Relaxed crystal structures

Na2CrCl4 (P21/c), relaxed in PBE:
{"group": "P2_1/c", "cell": {"a": 4.034, "b": 11.599, "c": 7.042, "beta": 86.32}, "sites": [["Na", "4e", 0.0216, 0.3182, 0.0981], ["Cr", "2b", 0.5, 0, 0], ["Cl", "4e", 0.0739, 0.0466, 0.2412], ["Cl", "4e", 0.4863, 0.8056, 0.1114]]}

NaMn2F7 (C2/c), relaxed in PBE:
{"group": "I2/a", "cell": {"a": 10.703, "b": 7.586, "c": 7.431, "beta": 89.13}, "sites": [["Na", "4a", 0, 0, 0], ["Mn", "4b", 0, 0.5, 0], ["Mn", "4d", 0.25, 0.25, 0.25], ["F", "4e", 0.25, 0.1661, 0], ["F", "8f", 0.4367, 0.7204, 0.0023], ["F", "8f", 0.3892, 0.4318, 0.1941], ["F", "8f", 0.373, 0.4184, 0.8014]]}

NaMn2F7 (C2/c), relaxed in PBE:
{"group": "I2/a", "cell": {"a": 10.211, "b": 8.117, "c": 7.403, "beta": 89.47}, "sites": [["Na", "4c", 0.25, 0.75, 0.25], ["Mn", "4b", 0, 0.5, 0], ["Mn", "4d", 0.25, 0.25, 0.25], ["F", "4e", 0.25, 0.1735, 0], ["F", "8f", 0.3974, 0.6886, 0.0034], ["F", "8f", 0.394, 0.4155, 0.1893], ["F", "8f", 0.3724, 0.4129, 0.8058]]}

NaMnF4 (P-1), relaxed in PBE:
{"group": "P-1", "cell": {"a": 7.105, "b": 6.99, "c": 6.956, "alpha": 108.36, "beta": 110.75, "gamma": 111.17}, "sites": [["Na", "1h", 0.5, 0.5, 0.5], ["Na", "1g", 0, 0.5, 0.5], ["Na", "1f", 0.5, 0, 0.5], ["Mn", "1d", 0.5, 0, 0], ["Mn", "1c", 0, 0.5, 0], ["Mn", "1b", 0, 0, 0.5], ["F", "2i", 0.5353, 0.1985, 0.2772], ["F", "2i", 0.2834, 0.5728, 0.2305], ["F", "2i", 0.1738, 0.2689, 0.5014], ["F", "2i", 0.0807, 0.8277, 0.3095], ["F", "2i", 0.3155, 0.0807, 0.8153], ["F", "2i", 0.8353, 0.3053, 0.0903]]}

NaMnF4 (R-3), relaxed in PBE:
{"group": "R-3", "cell": {"a": 11.687, "c": 6.728}, "sites": [["Na", "9e", 0.5, 0, 0], ["Mn", "9d", 0.5, 0, 0.5], ["F", "18f", 0.2176, 0.0597, 0.3548], ["F", "18f", 0.0111, 0.7745, 0.0907]]}

NaMnCrCl6 (P-31c), relaxed in PBE:
{"group": "P-31c", "cell": {"a": 6.416, "c": 11.166}, "sites": [["Na", "2c", "1/3", "2/3", 0.25], ["Mn", "2b", 0, 0, 0], ["Cr", "2d", "2/3", "1/3", 0.25], ["Cl", "12i", 0.3545, 0.043, 0.1244]]}

NiMn2Cl6 (C2/m), relaxed in PBE:
{"group": "C2/m", "cell": {"a": 18.06, "b": 3.643, "c": 5.986, "beta": 91.95}, "sites": [["Ni", "2a", 0, 0, 0], ["Mn", "4i", 0.6581, 0, 0.5242], ["Cl", "4i", 0.0972, 0, 0.3021], ["Cl", "4i", 0.4387, 0, 0.1821], ["Cl", "4i", 0.7726, 0, 0.2706]]}

NiMn2Cl6 (P-1), relaxed in PBE:
{"group": "P-1", "cell": {"a": 10.813, "b": 7.15, "c": 5.699, "alpha": 90.57, "beta": 90.03, "gamma": 59.55}, "sites": [["Ni", "2i", 0.168, 0.0007, 0.0009], ["Mn", "1f", 0.5, 0, 0.5], ["Mn", "1h", 0.5, 0.5, 0.5], ["Mn", "2i", 0.1546, 0.5236, 0.4843], ["Cl", "2i", 0.9477, 0.1573, 0.2227], ["Cl", "2i", 0.2752, 0.1684, 0.241], ["Cl", "2i", 0.6131, 0.1636, 0.2408], ["Cl", "2i", 0.9374, 0.673, 0.2568], ["Cl", "2i", 0.2757, 0.6795, 0.251], ["Cl", "2i", 0.6187, 0.6574, 0.2749]]}
